Relaxed structures from a DFT study of Te on As's site at the As core of the 30° Shockley partial in GaAs (F-43m)

They can include metastable forms and reference structures, such as a clean host or a free molecule. Learned potentials proposed many of the starting structures, and made any amorphous part.

The defect in the dipole's cell (As287Ga288Te, net moment 1 μB), relaxed in r2SCAN:
576
Lattice="21.4436 -19.6645 0.9696 20.3312 19.6645 -0.8532 0 0 16.0337" pbc="T T T"
As 12.496 9.411 -0.361
Ga 28.726 10.229 -0.285
As 17.198 6.135 -0.185
As 24.154 6.123 -0.151
Ga 19.519 6.943 -0.151
Ga 26.46 6.938 -0.204
As 19.492 9.397 -0.162
As 26.429 9.39 -0.207
Ga 14.832 10.219 -0.233
Ga 21.808 10.21 -0.156
As 14.855 12.678 -0.204
Ga 17.262 3.682 -0.122
Ga 24.221 3.671 -0.098
As 21.809 12.666 -0.119
Ga 17.187 13.489 -0.13
Ga 24.12 13.483 -0.147
As 24.151 15.94 -0.068
Ga 15.17 0.409 0.029
Ga 22.03 0.401 0.043
As 17.249 15.944 -0.043
Ga 19.579 16.778 -0.014
As 12.898 -0.437 0.078
Ga 26.861 -2.858 0.236
Ga 12.965 -2.897 0.274
As 29.294 -6.937 0.401
As 31.642 -3.586 0.395
Ga 10.723 -6.263 0.458
Ga 31.623 -6.067 0.495
As 10.719 -3.841 0.458
As 8.392 -7 0.6
Ga 6.119 -2.887 0.733
Ga 33.998 -2.808 0.863
As 6.184 -0.41 0.9
Ga 3.924 0.434 0.958
As 41.213 -0.424 1.108
Ga 38.926 0.412 1.166
As 4.216 2.883 1.208
As 34.159 -0.367 1.282
Ga 6.572 3.696 1.27
As 6.635 6.151 1.371
Ga 34.488 3.745 1.507
As 34.527 6.186 1.536
Ga 8.983 6.929 1.554
Ga 11.328 10.256 1.617
As 11.438 2.838 1.691
As 32.189 2.994 1.676
As 13.696 6.144 1.721
Ga 29.909 6.996 1.673
As 29.892 9.436 1.695
Ga 13.759 3.693 1.797
As 27.623 6.135 1.791
Ga 16.025 6.953 1.805
As 16.004 9.407 1.785
As 22.959 9.386 1.845
Ga 18.329 10.217 1.839
Ga 25.268 10.194 1.807
As 25.254 12.644 1.842
As 18.434 2.858 1.906
As 25.384 2.855 1.909
Ga 20.747 3.67 1.918
Ga 27.68 3.678 1.85
As 20.68 6.122 1.861
Ga 22.993 6.934 1.853
As 18.341 12.672 1.877
Ga 20.661 13.49 1.896
Te 9.494 -0.575 1.958
As 23.222 -0.42 2.044
As 30.041 -0.409 1.954
Ga 25.522 0.403 2.007
As 20.71 15.946 1.982
Ga 23.026 16.78 1.963
As 16.264 -0.413 2.088
Ga 18.568 0.409 2.053
Ga 11.869 0.453 2.099
As 18.726 -16.789 2.211
Ga 21.037 -15.957 2.18
As 21.044 -3.685 2.185
Ga 16.405 -2.865 2.205
Ga 23.356 -2.871 2.189
As 21.105 -13.502 2.254
Ga 16.498 -12.67 2.312
Ga 23.424 -12.682 2.264
As 16.503 -10.22 2.333
As 23.449 -10.226 2.29
Ga 18.811 -9.405 2.29
Ga 25.774 -9.413 2.333
As 18.79 -6.953 2.269
As 25.768 -6.957 2.305
Ga 14.153 -6.154 2.342
Ga 21.102 -6.138 2.255
As 14.109 -3.698 2.286
As 28.052 -3.679 2.283
Ga 30.372 -2.821 2.32
Ga 28.093 -6.135 2.377
Ga 32.167 0.654 2.377
As 30.45 -10.258 2.483
Ga 11.874 -9.434 2.459
As 11.856 -6.988 2.48
As 32.793 -6.933 2.536
Ga 9.543 -3.13 2.491
Ga 7.224 -6.222 2.627
As 7.221 -3.779 2.698
Ga 35.134 -6.149 2.758
As 35.188 -3.692 2.845
Ga 37.544 -2.89 2.94
As 2.837 -0.418 2.976
Ga 0.548 0.42 3.036
Ga 7.308 0.487 2.95
As 37.784 -0.437 3.151
Ga 35.503 0.364 3.247
As 7.76 2.88 3.296
As 35.615 2.852 3.461
Ga 10.164 3.586 3.623
As 10.158 6.073 3.596
Ga 33.379 6.989 3.558
As 12.493 9.407 3.65
Ga 31.083 3.847 3.69
As 31.05 6.261 3.68
Ga 12.49 6.932 3.7
Ga 28.738 10.217 3.723
As 14.936 2.854 3.844
As 28.842 2.86 3.842
As 17.193 6.128 3.825
Ga 26.466 6.945 3.802
As 19.49 9.394 3.846
As 26.432 9.396 3.801
Ga 14.826 10.221 3.777
As 14.846 12.683 3.807
As 21.919 2.853 3.931
Ga 17.26 3.675 3.893
Ga 24.221 3.67 3.908
As 24.16 6.123 3.855
Ga 19.515 6.939 3.859
Ga 21.807 10.208 3.854
As 21.812 12.664 3.89
Ga 17.178 13.489 3.884
Ga 24.124 13.481 3.865
As 24.162 15.94 3.942
Ga 22.06 0.402 4.035
Ga 28.914 0.38 3.979
As 17.232 15.944 3.978
Ga 19.56 16.777 4
As 19.764 -0.417 4.05
As 26.629 -0.423 4.054
Ga 15.098 0.408 4.092
As 22.18 -16.782 4.178
Ga 17.575 -15.965 4.233
Ga 24.507 -15.95 4.19
As 17.577 -3.689 4.206
As 24.532 -3.692 4.217
Ga 19.879 -2.868 4.178
As 12.788 -0.433 4.208
As 17.639 -13.506 4.299
As 24.582 -13.495 4.272
Ga 19.948 -12.684 4.265
Ga 26.913 -12.681 4.336
As 19.966 -10.227 4.29
Ga 15.349 -9.412 4.347
Ga 22.282 -9.41 4.29
As 15.328 -6.963 4.331
As 22.267 -6.956 4.268
Ga 17.632 -6.142 4.273
Ga 24.587 -6.145 4.294
Ga 12.956 -2.888 4.292
Ga 26.849 -2.867 4.251
As 13.049 -10.239 4.431
As 26.949 -10.221 4.353
As 29.298 -6.933 4.408
As 31.658 -3.584 4.4
Ga 29.284 -9.406 4.46
Ga 10.689 -6.18 4.504
Ga 31.628 -6.066 4.5
As 10.67 -3.714 4.548
As 8.388 -7.001 4.613
Ga 6.146 -2.918 4.753
Ga 34.037 -2.846 4.855
As 6.303 -0.45 4.946
Ga 32.252 0.649 4.86
Ga 4.012 0.426 4.989
As 41.151 -0.422 5.133
Ga 38.862 0.414 5.205
As 4.229 2.882 5.218
As 34.374 -0.433 5.276
Ga 6.572 3.706 5.295
As 6.636 6.159 5.382
Ga 34.509 3.749 5.483
As 34.536 6.188 5.539
As 32.226 2.974 5.639
Ga 8.984 6.935 5.562
Ga 11.327 10.259 5.626
As 11.384 2.785 5.715
As 13.677 6.113 5.733
Ga 29.904 7 5.712
As 29.892 9.436 5.718
Ga 13.727 3.649 5.811
Ga 27.672 3.681 5.828
As 27.618 6.136 5.8
Ga 16.01 6.936 5.813
As 15.997 9.394 5.791
Ga 18.324 10.207 5.847
Ga 25.271 10.195 5.817
As 30.241 -0.352 5.948
As 18.446 2.858 5.913
As 25.377 2.854 5.918
Ga 20.756 3.673 5.925
As 20.685 6.124 5.868
Ga 22.997 6.935 5.859
As 22.961 9.387 5.853
As 25.257 12.645 5.855
As 18.339 12.663 5.882
Ga 20.659 13.484 5.902
Ga 18.615 0.41 6.039
Ga 25.485 0.401 6.043
As 20.707 15.94 5.983
Ga 23.02 16.778 5.967
As 16.331 -0.424 6.061
As 23.196 -0.424 6.067
As 18.712 -16.787 6.224
Ga 21.027 -15.955 6.192
As 21.042 -3.688 6.197
Ga 16.422 -2.877 6.205
Ga 23.353 -2.873 6.2
As 21.099 -13.499 6.264
Ga 16.504 -12.668 6.317
Ga 23.419 -12.675 6.275
As 16.505 -10.219 6.342
As 23.449 -10.22 6.299
Ga 18.813 -9.406 6.299
Ga 25.775 -9.405 6.346
As 18.79 -6.954 6.28
As 25.775 -6.947 6.314
Ga 14.17 -6.168 6.342
Ga 21.101 -6.14 6.265
As 14.131 -3.715 6.278
As 28.074 -3.659 6.288
Ga 30.4 -2.784 6.319
Ga 11.621 0.381 6.256
Ga 11.884 -9.464 6.445
As 11.88 -7.028 6.447
Ga 28.104 -6.12 6.384
As 30.449 -10.255 6.491
As 32.788 -6.931 6.547
Ga 7.229 -6.221 6.642
Ga 9.519 -3.013 6.637
As 7.223 -3.78 6.734
Ga 35.128 -6.147 6.778
As 35.172 -3.688 6.88
Ga 37.522 -2.878 6.961
As 2.826 -0.419 6.955
Ga 0.548 0.424 7.015
Ga 7.338 0.442 7.008
As 37.699 -0.418 7.203
As 9.51 -0.617 7.263
Ga 35.405 0.444 7.335
As 7.751 2.862 7.305
As 35.596 2.901 7.482
Ga 10.147 3.606 7.634
As 10.154 6.085 7.606
Ga 33.376 6.977 7.566
Ga 31.084 3.724 7.676
As 31.071 6.176 7.679
Ga 12.489 6.935 7.707
As 12.493 9.408 7.656
Ga 28.726 10.22 7.734
As 14.953 2.852 7.846
As 28.813 2.883 7.84
As 17.198 6.133 7.832
Ga 26.46 6.935 7.813
As 26.429 9.387 7.81
Ga 14.829 10.216 7.784
As 14.853 12.676 7.813
Ga 28.998 0.439 7.912
As 21.92 2.852 7.943
Ga 17.267 3.682 7.895
Ga 24.223 3.671 7.918
As 24.154 6.122 7.865
Ga 19.519 6.942 7.865
As 19.49 9.395 7.854
Ga 21.806 10.207 7.862
As 21.805 12.662 7.899
Ga 17.184 13.487 7.888
Ga 24.115 13.477 7.873
As 26.699 -0.411 8.031
As 17.243 15.942 7.975
As 24.135 15.932 7.952
Ga 19.57 16.777 8.005
As 12.975 -0.462 8.13
As 19.748 -0.417 8.072
Ga 15.221 0.414 8.055
Ga 22.043 0.4 8.057
As 22.18 -16.781 8.182
Ga 17.574 -15.958 8.249
Ga 24.508 -15.948 8.197
As 17.574 -3.691 8.22
As 24.541 -3.684 8.224
Ga 19.876 -2.869 8.189
As 17.636 -13.501 8.311
As 24.581 -13.494 8.277
Ga 19.947 -12.681 8.277
Ga 26.914 -12.684 8.35
As 19.968 -10.225 8.3
Ga 22.283 -9.407 8.3
As 15.324 -6.968 8.344
As 22.271 -6.953 8.277
Ga 17.628 -6.144 8.285
Ga 24.592 -6.139 8.302
Ga 12.992 -2.924 8.294
Ga 26.86 -2.858 8.252
As 13.039 -10.243 8.443
As 26.948 -10.223 8.364
Ga 15.343 -9.42 8.357
As 29.293 -6.934 8.418
As 31.641 -3.584 8.412
Ga 29.282 -9.406 8.468
Ga 10.733 -6.314 8.483
Ga 31.622 -6.065 8.512
As 10.762 -3.904 8.492
As 8.395 -7.011 8.62
Ga 6.099 -2.901 8.757
Ga 33.997 -2.807 8.879
As 6.133 -0.429 8.925
Ga 3.894 0.446 9.004
As 41.193 -0.424 9.13
Ga 38.912 0.414 9.185
As 4.215 2.889 9.231
As 34.159 -0.365 9.298
Ga 6.58 3.687 9.306
As 6.635 6.146 9.396
Ga 34.488 3.744 9.526
As 34.527 6.184 9.557
Ga 8.98 6.936 9.573
Ga 11.328 10.257 9.633
As 11.432 2.811 9.694
As 32.188 2.993 9.694
As 13.692 6.132 9.735
Ga 29.909 6.992 9.69
As 29.894 9.43 9.713
As 9.587 -0.628 9.803
Ga 13.75 3.676 9.809
As 27.623 6.132 9.809
Ga 16.021 6.948 9.821
As 16.002 9.403 9.801
Ga 25.274 10.202 9.824
As 18.442 2.859 9.921
As 25.384 2.855 9.927
Ga 20.753 3.674 9.933
Ga 27.68 3.676 9.868
As 20.684 6.126 9.877
Ga 22.996 6.938 9.87
As 22.964 9.39 9.861
Ga 18.327 10.214 9.856
As 18.338 12.67 9.894
As 25.266 12.653 9.857
Ga 20.658 13.487 9.914
As 30.04 -0.409 9.972
Ga 25.523 0.402 10.026
As 20.702 15.942 9.999
Ga 23.016 16.776 9.982
As 16.314 -0.419 10.098
As 23.224 -0.42 10.064
Ga 11.778 0.394 10.06
Ga 18.601 0.41 10.069
As 18.721 -16.787 10.23
Ga 21.032 -15.954 10.2
As 21.046 -3.686 10.205
Ga 16.422 -2.872 10.221
Ga 23.358 -2.87 10.207
As 21.101 -13.499 10.273
Ga 16.497 -12.671 10.331
Ga 23.42 -12.679 10.285
As 23.447 -10.224 10.309
Ga 18.812 -9.406 10.308
As 18.792 -6.954 10.289
As 25.766 -6.954 10.325
Ga 21.103 -6.138 10.273
As 14.133 -3.715 10.304
As 28.051 -3.679 10.301
Ga 30.371 -2.821 10.338
As 16.503 -10.221 10.353
Ga 25.772 -9.41 10.356
Ga 14.167 -6.169 10.357
Ga 28.092 -6.134 10.395
Ga 9.565 -3.023 10.426
Ga 32.167 0.654 10.395
As 30.448 -10.254 10.5
Ga 11.885 -9.465 10.474
As 11.88 -7.03 10.49
As 32.792 -6.932 10.552
Ga 7.237 -6.199 10.641
As 7.254 -3.755 10.703
Ga 35.133 -6.149 10.775
Ga 7.491 0.402 10.814
As 35.186 -3.692 10.862
Ga 37.541 -2.89 10.959
As 2.802 -0.423 10.996
Ga 0.525 0.424 11.057
As 37.779 -0.437 11.172
Ga 35.499 0.365 11.267
As 7.803 2.823 11.293
As 35.613 2.853 11.481
Ga 10.178 3.599 11.619
As 10.165 6.081 11.606
Ga 33.38 6.987 11.581
Ga 31.083 3.846 11.708
As 31.051 6.261 11.699
Ga 12.496 6.938 11.712
As 12.496 9.411 11.664
Ga 28.737 10.221 11.738
As 17.197 6.131 11.84
Ga 26.466 6.946 11.818
As 26.433 9.397 11.817
Ga 14.828 10.224 11.793
As 14.846 12.685 11.824
As 14.943 2.859 11.853
As 21.92 2.854 11.949
As 28.841 2.86 11.86
Ga 17.264 3.678 11.905
Ga 24.222 3.671 11.925
As 24.161 6.124 11.872
Ga 19.518 6.942 11.874
As 19.493 9.397 11.862
Ga 21.81 10.212 11.869
As 21.817 12.668 11.905
Ga 17.179 13.49 11.901
Ga 24.129 13.488 11.877
Ga 28.913 0.38 11.997
As 17.232 15.945 11.995
As 24.174 15.946 11.951
Ga 19.559 16.776 12.019
As 12.828 -0.444 12.127
As 19.769 -0.416 12.077
As 26.628 -0.422 12.074
Ga 15.119 0.413 12.064
Ga 22.063 0.403 12.058
As 22.177 -16.78 12.196
Ga 24.507 -15.949 12.211
As 17.579 -3.689 12.23
As 24.531 -3.691 12.236
Ga 19.88 -2.867 12.199
Ga 17.572 -15.963 12.253
As 17.637 -13.505 12.319
As 24.581 -13.495 12.29
Ga 19.946 -12.682 12.285
As 19.964 -10.226 12.31
Ga 22.28 -9.409 12.309
As 22.266 -6.955 12.288
Ga 17.632 -6.141 12.294
Ga 24.586 -6.143 12.313
Ga 12.956 -2.899 12.293
Ga 26.849 -2.866 12.27
Ga 26.915 -12.686 12.359
As 26.95 -10.224 12.372
Ga 15.349 -9.412 12.368
As 15.329 -6.963 12.355
As 29.297 -6.933 12.426
As 31.657 -3.584 12.417
As 13.051 -10.243 12.458
Ga 29.284 -9.406 12.478
Ga 10.696 -6.192 12.477
Ga 31.628 -6.066 12.518
As 10.675 -3.738 12.472
As 8.391 -6.997 12.624
Ga 6.156 -2.89 12.749
Ga 34.036 -2.846 12.873
As 6.353 -0.425 12.862
Ga 32.251 0.649 12.879
Ga 4.044 0.422 12.957
As 41.144 -0.424 13.156
Ga 38.857 0.415 13.226
As 4.243 2.875 13.228
As 34.372 -0.433 13.297
Ga 6.601 3.667 13.293
As 6.648 6.132 13.391
Ga 34.508 3.751 13.504
As 34.535 6.191 13.563
Ga 8.988 6.928 13.575
Ga 11.328 10.258 13.641
As 11.416 2.825 13.706
As 32.226 2.974 13.657
As 13.69 6.132 13.746
Ga 29.904 7.005 13.729
As 29.891 9.442 13.734
Ga 13.746 3.675 13.822
Ga 27.671 3.683 13.846
As 27.618 6.139 13.817
Ga 16.02 6.947 13.828
As 16.003 9.403 13.807
Ga 25.271 10.199 13.833
As 18.442 2.86 13.929
As 25.376 2.855 13.936
Ga 20.753 3.673 13.942
As 20.685 6.125 13.885
Ga 22.997 6.936 13.875
As 22.962 9.388 13.869
Ga 18.33 10.213 13.863
As 25.26 12.649 13.868
As 18.345 12.668 13.898
Ga 20.664 13.488 13.917
As 30.241 -0.352 13.966
As 20.717 15.944 13.998
Ga 23.033 16.78 13.975
As 16.306 -0.417 14.07
As 23.195 -0.422 14.09
Ga 11.674 0.414 14.102
Ga 18.597 0.41 14.057
Ga 25.484 0.402 14.063
As 18.711 -16.787 14.242
Ga 21.026 -15.954 14.21
As 21.041 -3.686 14.218
Ga 16.41 -2.869 14.221
Ga 23.351 -2.872 14.22
As 21.099 -13.499 14.281
Ga 16.502 -12.666 14.337
Ga 23.419 -12.675 14.293
As 23.449 -10.22 14.316
Ga 18.811 -9.404 14.319
As 18.788 -6.952 14.302
As 25.775 -6.947 14.331
Ga 21.099 -6.138 14.285
As 14.115 -3.703 14.298
As 28.075 -3.66 14.305
Ga 30.4 -2.785 14.336
As 16.504 -10.217 14.364
Ga 25.776 -9.405 14.362
Ga 14.16 -6.158 14.359
Ga 28.104 -6.121 14.401
As 30.451 -10.26 14.507
Ga 11.878 -9.445 14.464
As 11.867 -7.005 14.457
Ga 9.53 -3.019 14.537
As 9.529 -0.611 14.519
As 32.789 -6.932 14.563
Ga 7.229 -6.207 14.653
As 7.229 -3.766 14.733
Ga 35.129 -6.147 14.795
As 35.173 -3.689 14.898
As 2.855 -0.417 14.942
Ga 37.523 -2.878 14.979
Ga 0.569 0.422 15.021
Ga 7.399 0.434 14.972
As 37.699 -0.419 15.225
As 7.777 2.852 15.324
Ga 35.406 0.443 15.355
As 35.597 2.9 15.5
Ga 10.166 3.599 15.637
As 10.163 6.081 15.621
Ga 33.372 6.99 15.586
Ga 31.084 3.728 15.694
As 31.07 6.18 15.696
Ga 12.494 6.939 15.722
Ga 28.999 0.44 15.93
As 14.947 2.857 15.863
As 28.813 2.884 15.857
As 26.7 -0.41 16.049
As 21.916 2.852 15.96
As 19.729 -0.415 16.093
As 22.188 -16.782 16.194
Ga 24.516 -15.953 16.205
As 17.561 -3.684 16.238
As 24.541 -3.684 16.241
Ga 19.867 -2.866 16.207
Ga 17.575 -15.959 16.267
As 17.637 -13.501 16.328
As 24.586 -13.498 16.29
Ga 19.948 -12.681 16.295
As 19.969 -10.225 16.318
Ga 22.284 -9.407 16.317
As 22.272 -6.953 16.294
Ga 17.62 -6.138 16.303
Ga 24.592 -6.138 16.318
Ga 26.92 -12.691 16.353
As 26.951 -10.228 16.375
Ga 15.338 -9.411 16.376
As 15.313 -6.958 16.364
As 13.031 -10.225 16.464
Ga 29.284 -9.41 16.484
